Relaxed structures from a DFT study of interstitial H at the (211) twin boundary in C11b MoSi2

They can include metastable forms and reference structures, such as a clean host or a free molecule. Learned potentials proposed many of the starting structures, and made any amorphous part.

A periodic cell (HMo54Si108), relaxed in r2SCAN with the first 27 atoms held:
163
Lattice="9.3072 3.9741 0 -2.8638 7.9482 0 0 0 25.7905" pbc="T T T"
Si 2.416 1.408 0
Mo 4.375 2.888 0
Si -0.39 4.099 0
Si 6.769 4.099 0
Si 4.564 5.382 0
Mo -0.637 6.862 0
Mo 6.523 6.862 0
Si 1.757 8.073 0
Si 6.712 9.357 0
Si 1.405 5.664 1.226
Si 8.564 5.664 1.226
Si 3.553 9.638 1.226
Mo 1.447 3.079 1.564
Mo 3.594 7.053 1.564
Mo 5.742 11.027 1.564
Si 3.587 4.451 1.991
Si -1.425 8.425 1.991
Si 5.735 8.425 1.991
Si 3.587 4.451 23.8
Si -1.425 8.425 23.8
Si 5.735 8.425 23.8
Mo 1.447 3.079 24.226
Mo 3.594 7.053 24.226
Mo 5.742 11.027 24.226
Si 1.405 5.664 24.564
Si 8.564 5.664 24.564
Si 3.553 9.638 24.564
Si 3.614 1.919 2.443
Si -1.397 5.893 2.442
Si 5.762 5.893 2.442
Mo 5.719 3.32 2.945
Mo 0.707 7.294 2.945
Mo 7.867 7.294 2.945
Si 0.692 4.712 3.421
Si 7.851 4.712 3.421
Si 2.84 8.686 3.421
Si 0.724 2.184 3.844
Si 2.871 6.158 3.844
Si 5.019 10.132 3.843
Mo 2.864 3.579 4.33
Mo -2.147 7.553 4.33
Mo 5.012 7.553 4.33
Si 5.006 4.988 4.826
Si -0.006 8.963 4.826
Si 7.155 8.963 4.824
Si 7.168 6.424 5.249
Si 5.019 2.45 5.251
Si 0.008 6.424 5.25
Mo 7.162 3.843 5.749
Mo 0.003 3.844 5.751
Mo 2.15 7.818 5.751
Si -0.001 1.264 6.211
Si 2.147 5.238 6.212
Si 4.294 9.212 6.21
Si 2.15 2.706 6.678
Si 4.297 6.679 6.676
Si 6.446 10.654 6.676
Mo 4.293 4.1 7.145
Mo -0.718 8.075 7.145
Mo 6.442 8.075 7.141
Si -0.724 5.494 7.639
Si 6.437 5.491 7.637
Si 1.423 9.467 7.642
Si -0.71 2.955 8.063
Si 6.449 2.954 8.062
Si 1.438 6.93 8.064
Mo 1.434 4.366 8.567
Mo 8.59 4.365 8.561
Mo 3.58 8.339 8.563
Si 1.424 1.785 9.046
Si 3.575 5.76 9.046
Si 5.722 9.735 9.042
Si 3.601 3.229 9.473
Si -1.41 7.205 9.471
Si 5.751 7.207 9.452
Mo -1.422 4.623 9.949
Mo 5.733 4.622 9.948
Mo 0.724 8.598 9.955
Si 0.676 6.023 10.439
Si 7.841 6.024 10.442
Si 2.83 9.997 10.449
Si 0.705 3.486 10.902
Si 7.865 3.489 10.893
Si 2.855 7.466 10.896
Mo 0.69 0.887 11.324
Mo 2.849 4.869 11.338
Mo 5.002 8.834 11.321
Si 2.873 2.278 11.683
Si -2.13 6.255 11.672
Si 5.105 6.283 11.654
Si -0.271 2.554 12.895
Si 4.716 3.757 12.897
Mo -0.085 5.043 12.895
Mo 7.072 5.049 12.895
H 3.559 5.701 12.895
Si 1.787 6.569 12.895
Si -0.359 7.836 12.896
Si 6.846 7.833 12.896
Mo 2.086 9.024 12.895
Si 4.06 10.495 12.895
Si 2.872 2.278 14.107
Si -2.132 6.255 14.118
Si 5.103 6.283 14.136
Mo 0.689 0.888 14.466
Mo 2.848 4.869 14.452
Mo 5.001 8.834 14.469
Si 0.704 3.487 14.888
Si 7.864 3.489 14.897
Si 2.853 7.466 14.894
Si 7.84 6.024 15.348
Si 2.829 9.997 15.341
Si 0.675 6.023 15.352
Mo -1.424 4.623 15.841
Mo 5.731 4.622 15.841
Mo 0.722 8.598 15.835
Si 3.6 3.229 16.317
Si -1.411 7.205 16.32
Si 5.75 7.207 16.339
Si 1.422 1.785 16.744
Si 3.574 5.76 16.744
Si 5.721 9.735 16.748
Mo 1.433 4.366 17.223
Mo 8.589 4.365 17.229
Mo 3.578 8.339 17.227
Si -0.711 2.955 17.727
Si 6.448 2.954 17.728
Si 1.437 6.93 17.726
Si 1.422 9.467 18.148
Si -0.725 5.494 18.151
Si 6.436 5.491 18.153
Mo 4.292 4.1 18.645
Mo -0.719 8.075 18.645
Mo 6.441 8.075 18.649
Si 2.149 2.706 19.112
Si 4.296 6.68 19.114
Si 6.445 10.654 19.114
Si -0.002 1.264 19.579
Si 2.146 5.238 19.578
Si 4.294 9.212 19.58
Mo 0.002 3.844 20.039
Mo 7.161 3.843 20.041
Mo 2.149 7.818 20.039
Si 5.018 2.45 20.539
Si 0.007 6.424 20.54
Si 7.167 6.424 20.541
Si 5.005 4.988 20.964
Si -0.006 8.963 20.964
Si 7.154 8.963 20.966
Mo 2.864 3.579 21.46
Mo -2.147 7.553 21.461
Mo 5.012 7.553 21.46
Si 0.724 2.184 21.947
Si 2.871 6.158 21.946
Si 5.019 10.132 21.947
Si 0.692 4.713 22.368
Si 7.851 4.712 22.369
Si 2.839 8.687 22.369
Mo 5.718 3.32 22.846
Mo 0.707 7.295 22.846
Mo 7.867 7.295 22.846
Si 3.614 1.919 23.347
Si -1.398 5.893 23.348
Si 5.761 5.893 23.348

A slab (HMo54Si108), relaxed in r2SCAN with the first 27 atoms held:
163
Lattice="9.3072 3.9741 0 -2.8638 7.9482 0 0 0 37.88" pbc="T T F"
Si 3.594 4.459 16.245
Si -1.418 8.433 16.245
Si 5.742 8.433 16.245
Mo 1.453 3.088 16.674
Mo 3.601 7.062 16.674
Mo 5.749 11.036 16.674
Si 1.408 5.668 17.004
Si 8.568 5.668 17.004
Si 3.556 9.642 17.004
Si 2.414 1.414 18.241
Mo 4.373 2.893 18.238
Si -0.395 4.103 18.222
Si 6.764 4.103 18.222
Si 4.562 5.388 18.241
Mo -0.639 6.867 18.238
Mo 6.521 6.867 18.238
Si 1.752 8.077 18.222
Si 6.71 9.362 18.241
Si 1.387 5.667 19.472
Si 8.547 5.667 19.472
Si 3.535 9.641 19.472
Mo 1.431 3.083 19.799
Mo 3.579 7.056 19.799
Mo 5.727 11.031 19.799
Si 3.576 4.454 20.228
Si -1.435 8.428 20.228
Si 5.724 8.428 20.228
H 5.45 7.434 5.664
Si 2.66 2.352 6.483
Si 6.992 10.295 6.491
Si 4.773 6.276 6.584
Mo 0.687 0.833 6.981
Mo 2.81 4.813 6.975
Mo 4.985 8.799 6.983
Si 0.665 3.479 7.386
Si 7.838 3.462 7.409
Si 2.797 7.487 7.352
Si 0.734 5.977 7.831
Si 7.909 5.976 7.829
Si 2.88 9.956 7.828
Mo -1.422 4.634 8.308
Mo 5.74 4.638 8.296
Mo 0.714 8.616 8.302
Si 3.596 3.221 8.672
Si -1.409 7.191 8.682
Si 5.759 7.2 8.701
Si 1.424 1.794 9.206
Si 3.564 5.764 9.208
Si 5.731 9.744 9.209
Mo 1.432 4.365 9.719
Mo 8.588 4.365 9.721
Mo 3.583 8.335 9.703
Si 1.434 6.941 10.15
Si -0.711 2.963 10.156
Si 6.446 2.962 10.159
Si -0.715 5.505 10.584
Si 6.445 5.505 10.586
Si 1.431 9.48 10.579
Mo 4.307 4.108 11.085
Mo -0.707 8.082 11.089
Mo 6.452 8.082 11.092
Si 2.161 2.711 11.557
Si 4.308 6.684 11.556
Si 6.457 10.659 11.561
Si 0.008 1.277 12.028
Si 2.154 5.252 12.023
Si 4.302 9.224 12.023
Mo 7.166 3.85 12.501
Mo 0.007 3.851 12.502
Mo 2.156 7.826 12.497
Si 5.028 2.455 12.98
Si 0.017 6.43 12.981
Si 7.177 6.429 12.982
Si 5.014 4.996 13.399
Si 0.002 8.971 13.4
Si 7.162 8.971 13.403
Mo 2.875 3.588 13.908
Mo -2.136 7.562 13.91
Mo 5.023 7.561 13.908
Si 0.732 2.193 14.39
Si 2.88 6.166 14.389
Si 5.028 10.14 14.39
Si 0.699 4.723 14.808
Si 7.858 4.722 14.809
Si 2.847 8.696 14.807
Mo 5.726 3.33 15.3
Mo 0.715 7.305 15.3
Mo 7.873 7.304 15.301
Si 3.619 1.927 15.789
Si -1.392 5.901 15.79
Si 5.767 5.901 15.789
Si 3.602 1.923 20.686
Si -1.41 5.897 20.686
Si 5.75 5.897 20.686
Mo 5.707 3.325 21.182
Mo 0.696 7.299 21.182
Mo 7.855 7.299 21.182
Si 0.68 4.716 21.666
Si 7.839 4.716 21.666
Si 2.828 8.69 21.666
Si 0.713 2.186 22.085
Si 2.861 6.16 22.085
Si 5.008 10.134 22.085
Mo 2.853 3.581 22.563
Mo -2.159 7.555 22.563
Mo 5 7.555 22.563
Si 4.992 4.994 23.072
Si -0.02 8.968 23.072
Si 7.14 8.968 23.072
Si 5.009 2.452 23.489
Si -0.002 6.427 23.489
Si 7.157 6.427 23.489
Mo -0.009 3.847 23.987
Mo 7.15 3.847 23.986
Mo 2.139 7.821 23.986
Si -0.012 1.269 24.459
Si 2.136 5.243 24.459
Si 4.284 9.217 24.459
Si 2.135 2.706 24.926
Si 4.282 6.68 24.926
Si 6.43 10.654 24.926
Mo 4.28 4.103 25.375
Mo -0.731 8.077 25.375
Mo 6.428 8.077 25.375
Si -0.726 5.503 25.856
Si 6.433 5.503 25.856
Si 1.422 9.477 25.856
Si -0.726 2.958 26.327
Si 6.434 2.958 26.327
Si 1.422 6.932 26.327
Mo 1.423 4.359 26.794
Mo 8.582 4.359 26.794
Mo 3.571 8.333 26.794
Si 1.41 1.782 27.301
Si 3.558 5.756 27.301
Si 5.706 9.73 27.301
Si 3.562 3.216 27.734
Si -1.449 7.19 27.734
Si 5.71 7.19 27.734
Mo -1.454 4.616 28.161
Mo 5.705 4.616 28.161
Mo 0.694 8.59 28.161
Si 0.686 6.022 28.678
Si 7.846 6.022 28.678
Si 2.834 9.997 28.678
Si 0.72 3.47 29.203
Si 7.879 3.47 29.203
Si 2.868 7.444 29.203
Mo 0.696 0.912 29.584
Mo 2.844 4.886 29.584
Mo 4.992 8.86 29.584
Si 2.867 2.252 30.056
Si -2.144 6.226 30.056
Si 5.015 6.226 30.056
Si 4.951 3.742 30.501
Si -0.061 7.716 30.501
Si 7.098 7.716 30.501
Mo -0.05 5.076 30.896
Mo 7.11 5.076 30.896
Mo 2.098 9.05 30.896
Si -0.203 2.608 31.382
Si 1.945 6.582 31.382
Si 4.093 10.556 31.382

A slab (HMo54Si108), relaxed in r2SCAN with the first 27 atoms held:
163
Lattice="9.3072 3.9741 0 -2.8638 7.9482 0 0 0 37.88" pbc="T T F"
Si 3.594 4.459 16.245
Si -1.418 8.433 16.245
Si 5.742 8.433 16.245
Mo 1.453 3.088 16.674
Mo 3.601 7.062 16.674
Mo 5.749 11.036 16.674
Si 1.408 5.668 17.004
Si 8.568 5.668 17.004
Si 3.556 9.642 17.004
Si 2.414 1.414 18.241
Mo 4.373 2.893 18.238
Si -0.395 4.103 18.222
Si 6.764 4.103 18.222
Si 4.562 5.388 18.241
Mo -0.639 6.867 18.238
Mo 6.521 6.867 18.238
Si 1.752 8.077 18.222
Si 6.71 9.362 18.241
Si 1.387 5.667 19.472
Si 8.547 5.667 19.472
Si 3.535 9.641 19.472
Mo 1.431 3.083 19.799
Mo 3.579 7.056 19.799
Mo 5.727 11.031 19.799
Si 3.576 4.454 20.228
Si -1.435 8.428 20.228
Si 5.724 8.428 20.228
Si 2.682 2.358 6.5
Si 4.83 6.332 6.5
Si 6.977 10.306 6.5
Mo 0.689 0.852 6.986
Mo 2.837 4.826 6.986
Mo 4.985 8.8 6.986
Si 0.677 3.492 7.382
Si 7.836 3.492 7.382
Si 2.825 7.466 7.382
Si 0.742 5.976 7.827
Si 7.901 5.976 7.827
Si 2.89 9.95 7.827
Mo -1.43 4.635 8.3
Mo 5.73 4.635 8.3
Mo 0.718 8.609 8.3
Si 3.605 3.22 8.678
Si -1.406 7.194 8.678
Si 5.753 7.194 8.678
Si 1.425 1.798 9.207
Si 3.573 5.772 9.207
Si 5.721 9.746 9.207
Mo 1.433 4.366 9.721
Mo 8.592 4.365 9.721
Mo 3.58 8.34 9.721
Si -0.712 2.965 10.15
Si 6.447 2.965 10.15
Si 1.436 6.939 10.15
Si -0.714 5.507 10.583
Si 6.445 5.507 10.583
Si 1.433 9.481 10.583
Mo 4.307 4.109 11.09
Mo -0.705 8.083 11.09
Mo 6.455 8.084 11.09
Si 2.161 2.71 11.556
Si 4.309 6.684 11.556
Si 6.457 10.658 11.556
Si 0.007 1.279 12.024
Si 2.155 5.253 12.024
Si 4.303 9.227 12.024
Mo 0.008 3.852 12.501
Mo 7.167 3.852 12.501
Mo 2.155 7.826 12.501
Si 5.029 2.456 12.981
Si 0.017 6.43 12.981
Si 7.177 6.43 12.981
Si 5.014 4.998 13.399
Si 0.003 8.972 13.399
Si 7.162 8.972 13.399
Mo 2.875 3.588 13.909
Mo -2.136 7.562 13.909
Mo 5.023 7.562 13.909
Si 0.733 2.192 14.389
Si 2.881 6.166 14.389
Si 5.028 10.141 14.389
Si 0.699 4.723 14.807
Si 7.859 4.723 14.807
Si 2.847 8.697 14.807
Mo 5.726 3.33 15.302
Mo 0.714 7.305 15.302
Mo 7.874 7.305 15.302
Si 3.619 1.927 15.788
Si -1.392 5.901 15.787
Si 5.767 5.901 15.788
Si 3.603 1.924 20.684
Si -1.41 5.898 20.685
Si 5.75 5.898 20.685
Mo 5.708 3.325 21.183
Mo 0.696 7.299 21.183
Mo 7.855 7.299 21.183
Si 0.679 4.716 21.665
Si 7.839 4.716 21.666
Si 2.828 8.691 21.665
Si 0.713 2.186 22.084
Si 2.861 6.161 22.084
Si 5.008 10.134 22.085
Mo 2.853 3.582 22.563
Mo -2.159 7.556 22.563
Mo 5 7.556 22.564
Si 4.992 4.995 23.071
Si -0.019 8.969 23.069
Si 7.139 8.969 23.072
Si 5.01 2.454 23.488
Si -0.002 6.428 23.488
Si 7.157 6.428 23.49
Mo -0.008 3.849 23.987
Mo 7.149 3.849 23.988
Mo 2.14 7.823 23.987
Si -0.012 1.269 24.459
Si 2.137 5.245 24.454
Si 4.283 9.218 24.462
Si 2.136 2.707 24.922
Si 4.284 6.683 24.925
Si 6.43 10.655 24.927
Mo 4.28 4.106 25.377
Mo -0.73 8.078 25.373
Mo 6.429 8.079 25.378
Si -0.726 5.504 25.854
Si 6.433 5.506 25.856
Si 1.424 9.479 25.855
Si -0.726 2.959 26.325
Si 6.434 2.962 26.33
Si 1.424 6.935 26.325
Mo 1.427 4.36 26.793
Mo 8.58 4.36 26.796
Mo 3.57 8.333 26.802
Si 1.419 1.775 27.289
Si 3.561 5.762 27.285
Si 5.7 9.733 27.306
Si 3.565 3.222 27.737
Si -1.448 7.189 27.732
Si 5.709 7.197 27.742
Mo -1.453 4.622 28.165
Mo 5.698 4.622 28.168
Mo 0.699 8.586 28.157
Si 0.698 6.022 28.673
Si 7.839 6.02 28.678
Si 2.837 9.998 28.676
Si 0.689 3.451 29.136
Si 7.882 3.475 29.214
Si 2.861 7.436 29.236
Mo 0.704 0.917 29.573
Mo 2.83 4.865 29.618
Mo 4.992 8.864 29.593
Si 2.871 2.247 30.037
Si -2.148 6.238 30.067
Si 5.013 6.23 30.065
Si 4.949 3.74 30.504
Si -0.067 7.713 30.489
Si 7.115 7.74 30.519
Mo 0.018 5.052 30.888
Mo 7.109 5.085 30.904
Mo 2.097 9.076 30.892
H 1.796 4.377 31.122
Si -0.206 2.589 31.363
Si 4.091 10.573 31.396
Si 1.866 6.677 31.506

A slab (HMo54Si108), relaxed in r2SCAN with the first 27 atoms held:
163
Lattice="9.3072 3.9741 0 -2.8638 7.9482 0 0 0 37.88" pbc="T T F"
Si 3.594 4.459 16.245
Si -1.418 8.433 16.245
Si 5.742 8.433 16.245
Mo 1.453 3.088 16.674
Mo 3.601 7.062 16.674
Mo 5.749 11.036 16.674
Si 1.408 5.668 17.004
Si 8.568 5.668 17.004
Si 3.556 9.642 17.004
Si 2.414 1.414 18.241
Mo 4.373 2.893 18.238
Si -0.395 4.103 18.222
Si 6.764 4.103 18.222
Si 4.562 5.388 18.241
Mo -0.639 6.867 18.238
Mo 6.521 6.867 18.238
Si 1.752 8.077 18.222
Si 6.71 9.362 18.241
Si 1.387 5.667 19.472
Si 8.547 5.667 19.472
Si 3.535 9.641 19.472
Mo 1.431 3.083 19.799
Mo 3.579 7.056 19.799
Mo 5.727 11.031 19.799
Si 3.576 4.454 20.228
Si -1.435 8.428 20.228
Si 5.724 8.428 20.228
H 3.766 5.498 5.462
Si 2.695 2.348 6.524
Si 4.854 6.3 6.479
Si 6.97 10.308 6.504
Mo 0.675 0.861 6.987
Mo 2.847 4.82 6.952
Mo 4.988 8.782 6.975
Si 0.682 3.483 7.409
Si 7.825 3.49 7.382
Si 2.825 7.48 7.384
Si 0.758 5.984 7.814
Si 7.893 5.982 7.833
Si 2.898 9.959 7.809
Mo -1.419 4.642 8.294
Mo 5.733 4.648 8.308
Mo 0.724 8.618 8.301
Si 3.613 3.227 8.684
Si -1.4 7.2 8.673
Si 5.753 7.204 8.709
Si 1.428 1.798 9.211
Si 3.568 5.772 9.2
Si 5.722 9.749 9.198
Mo 1.428 4.368 9.727
Mo 8.593 4.366 9.716
Mo 3.578 8.345 9.716
Si 6.446 2.963 10.149
Si 1.437 6.941 10.149
Si -0.711 2.968 10.153
Si -0.713 5.512 10.583
Si 6.447 5.508 10.585
Si 1.436 9.485 10.585
Mo 4.306 4.115 11.087
Mo -0.704 8.086 11.09
Mo 6.455 8.087 11.087
Si 2.162 2.713 11.558
Si 4.308 6.689 11.554
Si 6.456 10.662 11.556
Si 0.007 1.28 12.024
Si 2.155 5.257 12.025
Si 4.304 9.228 12.026
Mo 0.006 3.854 12.501
Mo 7.167 3.854 12.501
Mo 2.156 7.829 12.502
Si 5.029 2.459 12.981
Si 0.018 6.433 12.981
Si 7.177 6.433 12.981
Si 5.014 5 13.399
Si 0.003 8.973 13.4
Si 7.163 8.974 13.402
Mo 2.876 3.59 13.91
Mo -2.136 7.563 13.909
Mo 5.024 7.563 13.908
Si 0.733 2.194 14.389
Si 2.881 6.168 14.389
Si 5.028 10.143 14.389
Si 0.699 4.724 14.808
Si 7.859 4.724 14.807
Si 2.847 8.698 14.807
Mo 5.726 3.332 15.302
Mo 0.715 7.305 15.302
Mo 7.874 7.305 15.302
Si 3.62 1.928 15.789
Si -1.392 5.902 15.789
Si 5.768 5.902 15.788
Si 3.602 1.924 20.686
Si -1.409 5.898 20.686
Si 5.75 5.898 20.686
Mo 5.708 3.325 21.182
Mo 0.696 7.299 21.182
Mo 7.855 7.299 21.182
Si 0.68 4.717 21.666
Si 7.839 4.717 21.666
Si 2.828 8.691 21.666
Si 0.713 2.186 22.085
Si 2.861 6.16 22.085
Si 5.009 10.134 22.085
Mo 2.853 3.582 22.563
Mo -2.159 7.556 22.563
Mo 5.001 7.556 22.563
Si 4.992 4.995 23.072
Si -0.02 8.969 23.072
Si 7.14 8.969 23.072
Si 5.009 2.453 23.489
Si -0.002 6.427 23.489
Si 7.157 6.427 23.489
Mo -0.009 3.848 23.987
Mo 7.15 3.848 23.987
Mo 2.139 7.822 23.987
Si -0.012 1.27 24.459
Si 2.136 5.244 24.459
Si 4.284 9.218 24.459
Si 2.135 2.707 24.926
Si 4.283 6.681 24.926
Si 6.431 10.655 24.926
Mo 4.28 4.104 25.375
Mo -0.731 8.078 25.375
Mo 6.428 8.078 25.375
Si -0.726 5.504 25.856
Si 6.434 5.504 25.856
Si 1.422 9.478 25.856
Si -0.725 2.96 26.327
Si 6.434 2.959 26.327
Si 1.423 6.934 26.327
Mo 1.423 4.36 26.794
Mo 8.583 4.36 26.794
Mo 3.571 8.334 26.794
Si 1.41 1.784 27.301
Si 3.558 5.758 27.301
Si 5.706 9.732 27.301
Si 3.563 3.217 27.734
Si -1.449 7.191 27.734
Si 5.711 7.191 27.734
Mo -1.454 4.617 28.161
Mo 5.706 4.617 28.161
Mo 0.694 8.591 28.161
Si 0.687 6.024 28.678
Si 7.846 6.024 28.678
Si 2.835 9.998 28.678
Si 0.721 3.472 29.203
Si 7.88 3.472 29.203
Si 2.868 7.446 29.203
Mo 0.697 0.913 29.584
Mo 2.845 4.887 29.584
Mo 4.992 8.861 29.584
Si 2.868 2.254 30.057
Si -2.144 6.228 30.057
Si 5.016 6.228 30.057
Si 4.951 3.744 30.501
Si -0.06 7.718 30.501
Si 7.099 7.718 30.501
Mo -0.049 5.078 30.896
Mo 7.11 5.077 30.896
Mo 2.099 9.052 30.896
Si -0.202 2.609 31.382
Si 1.945 6.583 31.382
Si 4.093 10.557 31.382

A slab (HMo54Si108), relaxed in r2SCAN with the first 27 atoms held:
163
Lattice="9.3072 3.9741 0 -2.8638 7.9482 0 0 0 37.88" pbc="T T F"
Si 3.594 4.459 16.245
Si -1.418 8.433 16.245
Si 5.742 8.433 16.245
Mo 1.453 3.088 16.674
Mo 3.601 7.062 16.674
Mo 5.749 11.036 16.674
Si 1.408 5.668 17.004
Si 8.568 5.668 17.004
Si 3.556 9.642 17.004
Si 2.414 1.414 18.241
Mo 4.373 2.893 18.238
Si -0.395 4.103 18.222
Si 6.764 4.103 18.222
Si 4.562 5.388 18.241
Mo -0.639 6.867 18.238
Mo 6.521 6.867 18.238
Si 1.752 8.077 18.222
Si 6.71 9.362 18.241
Si 1.387 5.667 19.472
Si 8.547 5.667 19.472
Si 3.535 9.641 19.472
Mo 1.431 3.083 19.799
Mo 3.579 7.056 19.799
Mo 5.727 11.031 19.799
Si 3.576 4.454 20.228
Si -1.435 8.428 20.228
Si 5.724 8.428 20.228
Si 2.682 2.358 6.499
Si 4.83 6.332 6.499
Si 6.977 10.306 6.499
Mo 0.689 0.852 6.986
Mo 2.837 4.826 6.986
Mo 4.985 8.8 6.986
Si 0.677 3.492 7.381
Si 7.837 3.493 7.381
Si 2.825 7.467 7.381
Si 0.742 5.976 7.827
Si 7.902 5.976 7.827
Si 2.89 9.951 7.827
Mo -1.43 4.635 8.3
Mo 5.73 4.635 8.3
Mo 0.718 8.609 8.3
Si 3.605 3.22 8.677
Si -1.406 7.194 8.677
Si 5.753 7.194 8.677
Si 1.425 1.798 9.207
Si 3.573 5.772 9.207
Si 5.721 9.746 9.207
Mo 1.433 4.366 9.72
Mo 8.592 4.366 9.72
Mo 3.58 8.34 9.72
Si -0.712 2.965 10.15
Si 6.447 2.965 10.15
Si 1.436 6.939 10.15
Si -0.714 5.507 10.583
Si 6.445 5.507 10.583
Si 1.433 9.481 10.583
Mo 4.307 4.109 11.089
Mo -0.705 8.084 11.089
Mo 6.455 8.084 11.089
Si 2.161 2.71 11.556
Si 4.309 6.684 11.556
Si 6.457 10.658 11.556
Si 0.007 1.279 12.024
Si 2.155 5.253 12.024
Si 4.303 9.227 12.024
Mo 0.008 3.852 12.501
Mo 7.167 3.852 12.501
Mo 2.155 7.826 12.501
Si 5.029 2.456 12.981
Si 0.017 6.43 12.981
Si 7.177 6.43 12.981
Si 5.014 4.998 13.399
Si 0.003 8.972 13.399
Si 7.162 8.972 13.399
Mo 2.875 3.588 13.909
Mo -2.136 7.562 13.909
Mo 5.023 7.562 13.909
Si 0.733 2.192 14.389
Si 2.881 6.167 14.389
Si 5.028 10.141 14.389
Si 0.699 4.723 14.807
Si 7.859 4.723 14.807
Si 2.847 8.697 14.807
Mo 5.726 3.331 15.302
Mo 0.714 7.305 15.302
Mo 7.874 7.305 15.302
Si 3.619 1.927 15.788
Si -1.392 5.901 15.788
Si 5.767 5.901 15.788
Si 3.603 1.923 20.686
Si -1.409 5.898 20.686
Si 5.751 5.897 20.685
Mo 5.708 3.325 21.183
Mo 0.697 7.299 21.183
Mo 7.856 7.299 21.183
Si 0.68 4.716 21.666
Si 7.84 4.716 21.666
Si 2.829 8.69 21.666
Si 0.714 2.186 22.084
Si 2.862 6.159 22.085
Si 5.01 10.134 22.084
Mo 2.853 3.581 22.563
Mo -2.158 7.555 22.563
Mo 5.002 7.555 22.563
Si 4.993 4.994 23.071
Si -0.019 8.968 23.072
Si 7.141 8.968 23.071
Si 5.01 2.453 23.49
Si -0.001 6.427 23.489
Si 7.159 6.426 23.489
Mo -0.007 3.847 23.986
Mo 7.152 3.847 23.987
Mo 2.141 7.821 23.988
Si -0.009 1.268 24.459
Si 2.138 5.243 24.46
Si 4.287 9.217 24.457
Si 2.136 2.706 24.926
Si 4.284 6.68 24.927
Si 6.433 10.654 24.926
Mo 4.282 4.102 25.375
Mo -0.729 8.078 25.374
Mo 6.429 8.076 25.375
Si -0.725 5.503 25.855
Si 6.435 5.5 25.856
Si 1.424 9.475 25.854
Si -0.722 2.958 26.326
Si 6.436 2.958 26.328
Si 1.424 6.933 26.33
Mo 1.424 4.36 26.797
Mo 8.585 4.357 26.794
Mo 3.574 8.332 26.798
Si 1.415 1.782 27.3
Si 3.562 5.753 27.3
Si 5.709 9.731 27.302
Si 3.564 3.209 27.735
Si -1.446 7.187 27.735
Si 5.714 7.188 27.731
Mo -1.456 4.614 28.155
Mo 5.709 4.612 28.166
Mo 0.694 8.591 28.166
Si 0.684 6.017 28.685
Si 7.852 6.018 28.674
Si 2.838 9.995 28.687
Si 0.731 3.472 29.196
Si 7.889 3.472 29.208
Si 2.87 7.45 29.173
Mo 0.705 0.916 29.582
Mo 2.85 4.894 29.576
Mo 5.005 8.862 29.59
Si 2.878 2.257 30.075
Si -2.125 6.229 30.07
Si 5.01 6.227 30.051
Si 4.942 3.736 30.501
Si -0.059 7.726 30.499
Si 7.106 7.701 30.473
Mo -0.036 5.064 30.93
Mo 7.099 5.08 30.895
Mo 2.105 9.028 30.907
Si -0.186 2.593 31.357
Si 1.969 6.545 31.402
Si 4.088 10.553 31.378
H 0.884 5.742 32.419
